Relaxed structures: I4/mmm TiH2(101) on P63mc AlN(11-20)

6 cells of TiH2(101) on 2 of AlN(11-20), with [10-1] along [1-100]; the film is strained by +3.8% and +2.3% in the plane and −3.5% along its normal. The learned potential PET-MAD placed the film on the substrate, for up to three pairs of terminations. DFT then relaxed up to 6 Å on each side of the interface, with the rest of the substrate held and the rest of the film rigid, and the same atoms of each slab alone.

The strained slab of I4/mmm TiH2(101) alone (48 H and 24 Ti atoms), relaxed in r2SCAN+rVV10:
72
Lattice="0 5.3721 0 -9.9436 0 0 0 0 22.4" pbc="T T F"
H -7.928 0.939 6.73
H -4.613 0.94 6.73
H -1.299 0.938 6.73
H -9.585 3.624 6.73
H -6.271 3.626 6.73
H -2.956 3.624 6.73
Ti -9.585 1.827 7.536
Ti -6.27 1.829 7.537
Ti -2.955 1.827 7.536
Ti -7.928 4.515 7.537
Ti -4.613 4.515 7.537
Ti -1.299 4.513 7.535
H -7.925 2.662 8.043
H -4.61 2.662 8.043
H -1.296 2.661 8.043
H -9.582 5.347 8.043
H -6.267 5.349 8.043
H -2.952 5.347 8.043
H -9.553 1.679 9.378
H -6.238 1.68 9.379
H -2.924 1.679 9.378
H -7.896 4.365 9.378
H -4.581 4.366 9.378
H -1.267 4.365 9.378
Ti -7.889 2.52 9.988
Ti -4.574 2.52 9.988
Ti -1.26 2.52 9.988
Ti -9.546 5.206 9.988
Ti -6.231 5.206 9.988
Ti -2.917 5.206 9.988
H -7.887 0.677 10.537
H -4.572 0.677 10.537
H -1.258 0.677 10.537
H -9.544 3.363 10.537
H -6.229 3.363 10.538
H -2.915 3.363 10.537
H -7.854 2.331 11.858
H -4.54 2.331 11.858
H -1.225 2.331 11.858
H -9.511 5.017 11.858
H -6.197 5.017 11.858
H -2.882 5.017 11.858
Ti -7.855 0.497 12.405
Ti -4.54 0.497 12.405
Ti -1.226 0.497 12.405
Ti -9.512 3.183 12.405
Ti -6.198 3.183 12.405
Ti -2.883 3.183 12.405
H -9.509 1.337 12.989
H -6.195 1.337 12.989
H -2.88 1.337 12.989
H -7.852 4.023 12.989
H -4.537 4.023 12.989
H -1.223 4.023 12.989
H -7.844 0.388 14.303
H -4.53 0.388 14.303
H -1.215 0.388 14.303
H -9.502 3.074 14.303
H -6.187 3.074 14.303
H -2.872 3.074 14.303
Ti -9.499 1.229 14.815
Ti -6.185 1.229 14.815
Ti -2.87 1.229 14.815
Ti -7.842 3.915 14.815
Ti -4.527 3.915 14.815
Ti -1.213 3.915 14.815
H -7.84 2.112 15.573
H -4.526 2.112 15.573
H -1.211 2.112 15.573
H -9.497 4.798 15.573
H -6.183 4.798 15.573
H -2.868 4.798 15.573
